Relaxed structures from a DFT study of anatase TiO2 with 2 In for Ti and 1 O vacancy in 24 formula units; lowest arrangement found, stress-free

They can include metastable forms, forms that only their symmetry keeps from distorting, and reference structures, such as a clean host or a free molecule. Many lattices were held, and may come from another functional. Learned potentials proposed many of the starting structures, and made any amorphous part.

A crystal, started in the anatase structure (In2Ti22O47), loosely relaxed in PBEsol with the lattice free:
{"group": "Pmm2", "cell": {"a": 7.533, "b": 11.376, "c": 9.785}, "sites": [["In", "2h", 0.5, 0.1746, 0.2471], ["O", "1a", 0, 0, 0.2041], ["O", "1a", 0, 0, 0.7941], ["O", "1b", 0, 0.5, 0.046], ["O", "1b", 0, 0.5, 0.459], ["O", "1c", 0.5, 0, 0.1814], ["O", "1c", 0.5, 0, 0.7875], ["O", "1d", 0.5, 0.5, 0.464], ["O", "2e", 0.2477, 0, 0.9529], ["O", "2e", 0.2495, 0, 0.5483], ["O", "2f", 0.2426, 0.5, 0.7075], ["O", "2f", 0.2477, 0.5, 0.3022], ["O", "2g", 0, 0.1617, 0.4629], ["O", "2g", 0, 0.1683, 0.045], ["O", "2g", 0, 0.3294, 0.7961], ["O", "2g", 0, 0.3359, 0.2029], ["O", "2h", 0.5, 0.1682, 0.0176], ["O", "2h", 0.5, 0.1688, 0.471], ["O", "2h", 0.5, 0.336, 0.7853], ["O", "2h", 0.5, 0.3645, 0.1692], ["O", "4i", 0.2385, 0.1781, 0.3041], ["O", "4i", 0.2439, 0.3345, 0.5479], ["O", "4i", 0.2488, 0.1675, 0.7102], ["O", "4i", 0.2513, 0.3454, 0.9528], ["Ti", "1a", 0, 0, 0.0013], ["Ti", "1b", 0, 0.5, 0.2508], ["Ti", "1c", 0.5, 0, 0.9898], ["Ti", "1d", 0.5, 0.5, 0.2693], ["Ti", "2e", 0.2479, 0, 0.7488], ["Ti", "2f", 0.244, 0.5, 0.5061], ["Ti", "2g", 0, 0.1671, 0.2512], ["Ti", "2g", 0, 0.3351, 0.0019], ["Ti", "2h", 0.5, 0.3181, 0.9802], ["Ti", "4i", 0.2449, 0.3335, 0.747], ["Ti", "4i", 0.2487, 0.166, 0.5065]]}

A crystal, started in the anatase structure (In2Ti22O47), loosely relaxed in PBEsol with the lattice free:
{"group": "Pm", "cell": {"a": 9.758, "b": 7.545, "c": 11.417, "beta": 90.17}, "sites": [["In", "1a", 0.9994, 0, 0.3353], ["In", "1b", 0.7501, 0.5, 0.1815], ["O", "1a", 0.2036, 0, 0.9968], ["O", "1a", 0.2037, 0, 0.6649], ["O", "1a", 0.2214, 0, 0.3286], ["O", "1a", 0.5333, 0, 0.1587], ["O", "1a", 0.5348, 0, 0.5044], ["O", "1a", 0.5431, 0, 0.8344], ["O", "1a", 0.7771, 0, 0.3359], ["O", "1a", 0.7877, 0, 0.6685], ["O", "1a", 0.7888, 0, 0.9964], ["O", "1a", 0.9429, 0, 0.5112], ["O", "1a", 0.9457, 0, 0.1581], ["O", "1a", 0.9507, 0, 0.8319], ["O", "1b", 0.2062, 0.5, 0.9956], ["O", "1b", 0.2085, 0.5, 0.6674], ["O", "1b", 0.2254, 0.5, 0.3194], ["O", "1b", 0.5252, 0.5, 0.1679], ["O", "1b", 0.5362, 0.5, 0.4977], ["O", "1b", 0.5437, 0.5, 0.8378], ["O", "1b", 0.7961, 0.5, 0.9965], ["O", "1b", 0.8293, 0.5, 0.6353], ["O", "1b", 0.8326, 0.5, 0.363], ["O", "1b", 0.9537, 0.5, 0.8357], ["O", "1b", 0.9738, 0.5, 0.1616], ["O", "2c", 0.0441, 0.2492, 0.9948], ["O", "2c", 0.0456, 0.2522, 0.6647], ["O", "2c", 0.0585, 0.2674, 0.3561], ["O", "2c", 0.29, 0.2467, 0.1629], ["O", "2c", 0.2933, 0.248, 0.8313], ["O", "2c", 0.2945, 0.2529, 0.5014], ["O", "2c", 0.4523, 0.2498, 0.9966], ["O", "2c", 0.4547, 0.2519, 0.6678], ["O", "2c", 0.457, 0.2439, 0.3339], ["O", "2c", 0.6938, 0.2404, 0.1715], ["O", "2c", 0.6965, 0.2493, 0.502], ["O", "2c", 0.7044, 0.2536, 0.8257], ["Ti", "1a", 0.7422, 0, 0.1643], ["Ti", "1a", 0.7426, 0, 0.4975], ["Ti", "1a", 0.7479, 0, 0.8293], ["Ti", "1a", 0.9925, 0, 0.9988], ["Ti", "1a", 0.9949, 0, 0.6669], ["Ti", "1b", 0.0092, 0.5, 0.6871], ["Ti", "1b", 0.0114, 0.5, 0.9983], ["Ti", "1b", 0.0268, 0.5, 0.313], ["Ti", "1b", 0.7321, 0.5, 0.4983], ["Ti", "1b", 0.7451, 0.5, 0.8474], ["Ti", "2c", 0.2505, 0.2473, 0.6662], ["Ti", "2c", 0.2507, 0.2445, 0.9979], ["Ti", "2c", 0.2599, 0.2466, 0.3332], ["Ti", "2c", 0.4922, 0.2494, 0.1632], ["Ti", "2c", 0.4945, 0.2461, 0.5008], ["Ti", "2c", 0.4981, 0.2491, 0.8319]]}

A crystal, started in the anatase structure (In2Ti22O47), loosely relaxed in PBEsol with the lattice free:
{"group": "Pm", "cell": {"a": 9.768, "b": 7.531, "c": 11.457, "beta": 90.55}, "sites": [["In", "1a", 0.2523, 0, 0.3322], ["In", "1b", 0.2521, 0.5, 0.6824], ["O", "1a", 0.0298, 0, 0.3401], ["O", "1a", 0.0383, 0, 0.6662], ["O", "1a", 0.0429, 0, 0.0121], ["O", "1a", 0.3045, 0, 0.8364], ["O", "1a", 0.305, 0, 0.5104], ["O", "1a", 0.307, 0, 0.1554], ["O", "1a", 0.464, 0, 0.6719], ["O", "1a", 0.4643, 0, 0.0004], ["O", "1a", 0.4747, 0, 0.3329], ["O", "1a", 0.7102, 0, 0.5044], ["O", "1a", 0.7102, 0, 0.8334], ["O", "1a", 0.7124, 0, 0.168], ["O", "1b", 0.029, 0.5, 0.6743], ["O", "1b", 0.0345, 0.5, 0.3552], ["O", "1b", 0.039, 0.5, 0.002], ["O", "1b", 0.2999, 0.5, 0.5031], ["O", "1b", 0.3362, 0.5, 0.8604], ["O", "1b", 0.3448, 0.5, 0.1204], ["O", "1b", 0.449, 0.5, 0.3363], ["O", "1b", 0.4797, 0.5, 0.663], ["O", "1b", 0.7088, 0.5, 0.4975], ["O", "1b", 0.7132, 0.5, 0.1698], ["O", "1b", 0.7196, 0.5, 0.8339], ["O", "2c", 0.1963, 0.2675, 0.3168], ["O", "2c", 0.1975, 0.2379, 0.6795], ["O", "2c", 0.1998, 0.2476, 0.9934], ["O", "2c", 0.5474, 0.2502, 0.5002], ["O", "2c", 0.5512, 0.2532, 0.1637], ["O", "2c", 0.5518, 0.2537, 0.8445], ["O", "2c", 0.791, 0.2508, 0.6693], ["O", "2c", 0.7923, 0.2489, 0.335], ["O", "2c", 0.7951, 0.2479, 0.0026], ["O", "2c", 0.9527, 0.2467, 0.5041], ["O", "2c", 0.9552, 0.2403, 0.8382], ["O", "2c", 0.9555, 0.2573, 0.1697], ["Ti", "1a", 0.254, 0, 0.6707], ["Ti", "1a", 0.2543, 0, 0.9995], ["Ti", "1a", 0.5028, 0, 0.51], ["Ti", "1a", 0.5038, 0, 0.843], ["Ti", "1a", 0.5072, 0, 0.1735], ["Ti", "1b", 0.2354, 0.5, 0.9942], ["Ti", "1b", 0.2381, 0.5, 0.356], ["Ti", "1b", 0.5122, 0.5, 0.4975], ["Ti", "1b", 0.5137, 0.5, 0.1897], ["Ti", "1b", 0.5251, 0.5, 0.813], ["Ti", "2c", 0.7548, 0.2463, 0.5023], ["Ti", "2c", 0.7549, 0.2485, 0.1672], ["Ti", "2c", 0.7573, 0.2451, 0.8358], ["Ti", "2c", 0.993, 0.2496, 0.3366], ["Ti", "2c", 0.995, 0.2473, 0.6699], ["Ti", "2c", 0.9973, 0.245, 0.0041]]}

A crystal, started in the anatase structure (In2Ti22O47), loosely relaxed in PBEsol with the lattice free:
{"group": "Pm", "cell": {"a": 7.548, "b": 11.318, "c": 9.766, "beta": 90.15}, "sites": [["In", "1b", 0.2616, 0.5, 0.248], ["In", "1b", 0.9848, 0.5, 0.9929], ["O", "1a", 0.0005, 0, 0.9558], ["O", "1a", 0.2495, 0, 0.2967], ["O", "1a", 0.2508, 0, 0.7058], ["O", "1a", 0.4928, 0, 0.9576], ["O", "1a", 0.4993, 0, 0.5475], ["O", "1a", 0.7488, 0, 0.7087], ["O", "1a", 0.7523, 0, 0.2983], ["O", "1a", 0.9987, 0, 0.5475], ["O", "1b", 0.2524, 0.5, 0.4706], ["O", "1b", 0.2546, 0.5, 0.0301], ["O", "1b", 0.5047, 0.5, 0.7864], ["O", "1b", 0.5595, 0.5, 0.1656], ["O", "1b", 0.7453, 0.5, 0.4697], ["O", "1b", 0.9729, 0.5, 0.2037], ["O", "1b", 0.9924, 0.5, 0.776], ["O", "2c", 0.0077, 0.1646, 0.7935], ["O", "2c", 0.2462, 0.165, 0.4583], ["O", "2c", 0.2493, 0.1734, 0.0457], ["O", "2c", 0.2509, 0.332, 0.7091], ["O", "2c", 0.2615, 0.3261, 0.3021], ["O", "2c", 0.4959, 0.1653, 0.7973], ["O", "2c", 0.4995, 0.3275, 0.5467], ["O", "2c", 0.4999, 0.1632, 0.2058], ["O", "2c", 0.5187, 0.3339, 0.9529], ["O", "2c", 0.745, 0.3299, 0.303], ["O", "2c", 0.7477, 0.1591, 0.0484], ["O", "2c", 0.7485, 0.3246, 0.7055], ["O", "2c", 0.749, 0.1636, 0.459], ["O", "2c", 0.9699, 0.3245, 0.948], ["O", "2c", 0.9987, 0.3294, 0.5442], ["O", "2c", 0.9991, 0.168, 0.2057], ["Ti", "1a", 0.0012, 0, 0.7503], ["Ti", "1a", 0.2488, 0, 0.5022], ["Ti", "1a", 0.4974, 0, 0.7508], ["Ti", "1a", 0.7493, 0, 0.5062], ["Ti", "1b", 0.4784, 0.5, 0.983], ["Ti", "1b", 0.7554, 0.5, 0.2793], ["Ti", "2c", 0.0001, 0.33, 0.7448], ["Ti", "2c", 0.2494, 0.1655, 0.2518], ["Ti", "2c", 0.2499, 0.3322, 0.5052], ["Ti", "2c", 0.4996, 0.1655, 0.0027], ["Ti", "2c", 0.5024, 0.329, 0.7494], ["Ti", "2c", 0.7471, 0.3255, 0.5044], ["Ti", "2c", 0.7494, 0.1642, 0.2508], ["Ti", "2c", 0.9983, 0.1653, 0.0009]]}

A crystal, started in the anatase structure (In2Ti22O47), loosely relaxed in PBEsol with the lattice free:
{"group": "Pm", "cell": {"a": 9.758, "b": 7.543, "c": 11.397, "beta": 90.08}, "sites": [["In", "1a", 0.5024, 0, 0.1731], ["In", "1b", 0.2503, 0.5, 0.6607], ["O", "1a", 0.0356, 0, 0.6747], ["O", "1a", 0.0369, 0, 0.3359], ["O", "1a", 0.0447, 0, 0.9977], ["O", "1a", 0.2791, 0, 0.1716], ["O", "1a", 0.2902, 0, 0.5047], ["O", "1a", 0.2912, 0, 0.8358], ["O", "1a", 0.4445, 0, 0.3477], ["O", "1a", 0.4496, 0, 0.9961], ["O", "1a", 0.4515, 0, 0.6698], ["O", "1a", 0.706, 0, 0.4996], ["O", "1a", 0.7062, 0, 0.8356], ["O", "1a", 0.7233, 0, 0.1641], ["O", "1b", 0.0268, 0.5, 0.6653], ["O", "1b", 0.0386, 0.5, 0.3366], ["O", "1b", 0.0485, 0.5, 0.9997], ["O", "1b", 0.3024, 0.5, 0.8451], ["O", "1b", 0.3215, 0.5, 0.1863], ["O", "1b", 0.3379, 0.5, 0.4642], ["O", "1b", 0.4645, 0.5, 0.0018], ["O", "1b", 0.4712, 0.5, 0.6739], ["O", "1b", 0.7089, 0.5, 0.8385], ["O", "1b", 0.7133, 0.5, 0.5011], ["O", "1b", 0.7224, 0.5, 0.1521], ["O", "2c", 0.1953, 0.2405, 0.6606], ["O", "2c", 0.1987, 0.2493, 0.3381], ["O", "2c", 0.207, 0.2527, 0.0085], ["O", "2c", 0.5468, 0.2493, 0.837], ["O", "2c", 0.5482, 0.2509, 0.5003], ["O", "2c", 0.5582, 0.2689, 0.1938], ["O", "2c", 0.7899, 0.2484, 0.6689], ["O", "2c", 0.7962, 0.2543, 0.3352], ["O", "2c", 0.7981, 0.2461, 0.0005], ["O", "2c", 0.9534, 0.2429, 0.5018], ["O", "2c", 0.9552, 0.252, 0.836], ["O", "2c", 0.9607, 0.2509, 0.1682], ["Ti", "1a", 0.245, 0, 0.3399], ["Ti", "1a", 0.2458, 0, 0.6708], ["Ti", "1a", 0.2484, 0, 0.0067], ["Ti", "1a", 0.4951, 0, 0.8358], ["Ti", "1a", 0.4958, 0, 0.5043], ["Ti", "1b", 0.2333, 0.5, 0.3287], ["Ti", "1b", 0.2511, 0.5, 0.998], ["Ti", "1b", 0.5121, 0.5, 0.8397], ["Ti", "1b", 0.5185, 0.5, 0.5231], ["Ti", "1b", 0.5186, 0.5, 0.1519], ["Ti", "2c", 0.0008, 0.2496, 0.0006], ["Ti", "2c", 0.7525, 0.2453, 0.8361], ["Ti", "2c", 0.7531, 0.2451, 0.5012], ["Ti", "2c", 0.7603, 0.2493, 0.168], ["Ti", "2c", 0.9935, 0.2489, 0.6693], ["Ti", "2c", 0.9961, 0.2457, 0.337]]}

A crystal, started in the anatase structure (In2Ti22O47), loosely relaxed in PBEsol with the lattice free:
{"group": "Pm", "cell": {"a": 9.761, "b": 7.545, "c": 11.345, "beta": 90.04}, "sites": [["In", "1b", 0.2469, 0.5, 0.6818], ["In", "1b", 0.4996, 0.5, 0.1622], ["O", "1a", 0.0336, 0, 0.6549], ["O", "1a", 0.0353, 0, 0.9985], ["O", "1a", 0.0416, 0, 0.331], ["O", "1a", 0.291, 0, 0.1622], ["O", "1a", 0.2913, 0, 0.4963], ["O", "1a", 0.2917, 0, 0.831], ["O", "1a", 0.447, 0, 0.9946], ["O", "1a", 0.4507, 0, 0.6642], ["O", "1a", 0.4515, 0, 0.3285], ["O", "1a", 0.7006, 0, 0.8252], ["O", "1a", 0.7012, 0, 0.4954], ["O", "1a", 0.7074, 0, 0.1713], ["O", "1b", 0.0243, 0.5, 0.6671], ["O", "1b", 0.028, 0.5, 0.9926], ["O", "1b", 0.04, 0.5, 0.332], ["O", "1b", 0.2862, 0.5, 0.1518], ["O", "1b", 0.291, 0.5, 0.497], ["O", "1b", 0.3349, 0.5, 0.8721], ["O", "1b", 0.4437, 0.5, 0.3355], ["O", "1b", 0.4684, 0.5, 0.6609], ["O", "1b", 0.701, 0.5, 0.4917], ["O", "1b", 0.7105, 0.5, 0.8323], ["O", "1b", 0.7185, 0.5, 0.1623], ["O", "2c", 0.1921, 0.2389, 0.6761], ["O", "2c", 0.1934, 0.2467, 0.9935], ["O", "2c", 0.2015, 0.2498, 0.3288], ["O", "2c", 0.5408, 0.2486, 0.495], ["O", "2c", 0.5439, 0.251, 0.838], ["O", "2c", 0.5496, 0.2389, 0.1457], ["O", "2c", 0.7858, 0.2509, 0.662], ["O", "2c", 0.7906, 0.2405, 0.9958], ["O", "2c", 0.7921, 0.249, 0.3303], ["O", "2c", 0.9487, 0.2404, 0.8294], ["O", "2c", 0.9498, 0.2509, 0.4953], ["O", "2c", 0.9545, 0.2495, 0.1634], ["Ti", "1a", 0.2437, 0, 0.6637], ["Ti", "1a", 0.245, 0, 0.9951], ["Ti", "1a", 0.2473, 0, 0.3285], ["Ti", "1a", 0.4939, 0, 0.4969], ["Ti", "1a", 0.4942, 0, 0.8314], ["Ti", "1a", 0.4967, 0, 0.1616], ["Ti", "1b", 0.2193, 0.5, 0.0042], ["Ti", "1b", 0.2427, 0.5, 0.3431], ["Ti", "1b", 0.5011, 0.5, 0.4892], ["Ti", "1b", 0.515, 0.5, 0.8112], ["Ti", "2c", 0.7458, 0.248, 0.4951], ["Ti", "2c", 0.7489, 0.2449, 0.8298], ["Ti", "2c", 0.7528, 0.2469, 0.1642], ["Ti", "2c", 0.99, 0.2424, 0.9949], ["Ti", "2c", 0.9901, 0.2487, 0.6612], ["Ti", "2c", 0.9966, 0.2493, 0.3303]]}

A crystal, started in the anatase structure (In2Ti22O47), relaxed in r2SCAN+rVV10 with the lattice free:
{"group": "Pmm2", "cell": {"a": 7.547, "b": 11.38, "c": 9.755}, "sites": [["In", "2h", 0.5, 0.1752, 0.247], ["O", "1a", 0, 0, 0.2047], ["O", "1a", 0, 0, 0.794], ["O", "1b", 0, 0.5, 0.0457], ["O", "1b", 0, 0.5, 0.4594], ["O", "1c", 0.5, 0, 0.1832], ["O", "1c", 0.5, 0, 0.7877], ["O", "1d", 0.5, 0.5, 0.4646], ["O", "2e", 0.2481, 0, 0.954], ["O", "2e", 0.2504, 0, 0.5477], ["O", "2f", 0.2419, 0.5, 0.7075], ["O", "2f", 0.2479, 0.5, 0.3016], ["O", "2g", 0, 0.1615, 0.4633], ["O", "2g", 0, 0.1684, 0.0443], ["O", "2g", 0, 0.3294, 0.7957], ["O", "2g", 0, 0.3357, 0.2037], ["O", "2h", 0.5, 0.1687, 0.0175], ["O", "2h", 0.5, 0.1695, 0.4712], ["O", "2h", 0.5, 0.3364, 0.7846], ["O", "2h", 0.5, 0.3639, 0.1701], ["O", "4i", 0.2389, 0.1774, 0.3031], ["O", "4i", 0.2435, 0.3344, 0.5471], ["O", "4i", 0.2487, 0.1675, 0.7106], ["O", "4i", 0.2516, 0.3457, 0.9533], ["Ti", "1a", 0, 0, 0.0011], ["Ti", "1b", 0, 0.5, 0.2507], ["Ti", "1c", 0.5, 0, 0.9917], ["Ti", "1d", 0.5, 0.5, 0.2694], ["Ti", "2e", 0.2485, 0, 0.7494], ["Ti", "2f", 0.2437, 0.5, 0.5058], ["Ti", "2g", 0, 0.167, 0.2519], ["Ti", "2g", 0, 0.335, 0.002], ["Ti", "2h", 0.5, 0.3186, 0.9801], ["Ti", "4i", 0.2447, 0.3334, 0.7469], ["Ti", "4i", 0.2491, 0.1658, 0.5057]]}

A crystal, started in the anatase structure (In2Ti22O47), relaxed in LDA with the lattice free:
{"group": "Pmm2", "cell": {"a": 7.477, "b": 11.279, "c": 9.698}, "sites": [["In", "2h", 0.5, 0.1749, 0.2467], ["O", "1a", 0, 0, 0.2045], ["O", "1a", 0, 0, 0.7939], ["O", "1b", 0, 0.5, 0.0458], ["O", "1b", 0, 0.5, 0.4589], ["O", "1c", 0.5, 0, 0.182], ["O", "1c", 0.5, 0, 0.7871], ["O", "1d", 0.5, 0.5, 0.465], ["O", "2e", 0.2477, 0, 0.9532], ["O", "2e", 0.2491, 0, 0.5479], ["O", "2f", 0.2418, 0.5, 0.7079], ["O", "2f", 0.2479, 0.5, 0.3019], ["O", "2g", 0, 0.1614, 0.4624], ["O", "2g", 0, 0.1683, 0.0446], ["O", "2g", 0, 0.3286, 0.7962], ["O", "2g", 0, 0.3357, 0.2034], ["O", "2h", 0.5, 0.1683, 0.017], ["O", "2h", 0.5, 0.1686, 0.4712], ["O", "2h", 0.5, 0.3363, 0.7847], ["O", "2h", 0.5, 0.3638, 0.17], ["O", "4i", 0.2389, 0.1787, 0.3038], ["O", "4i", 0.2435, 0.3344, 0.5476], ["O", "4i", 0.2492, 0.1675, 0.7106], ["O", "4i", 0.2514, 0.3463, 0.9532], ["Ti", "1a", 0, 0, 0.0011], ["Ti", "1b", 0, 0.5, 0.2509], ["Ti", "1c", 0.5, 0, 0.9895], ["Ti", "1d", 0.5, 0.5, 0.2699], ["Ti", "2e", 0.2479, 0, 0.7489], ["Ti", "2f", 0.244, 0.5, 0.5061], ["Ti", "2g", 0, 0.1671, 0.2514], ["Ti", "2g", 0, 0.3351, 0.0018], ["Ti", "2h", 0.5, 0.3188, 0.9803], ["Ti", "4i", 0.2451, 0.3335, 0.7473], ["Ti", "4i", 0.2489, 0.166, 0.5062]]}
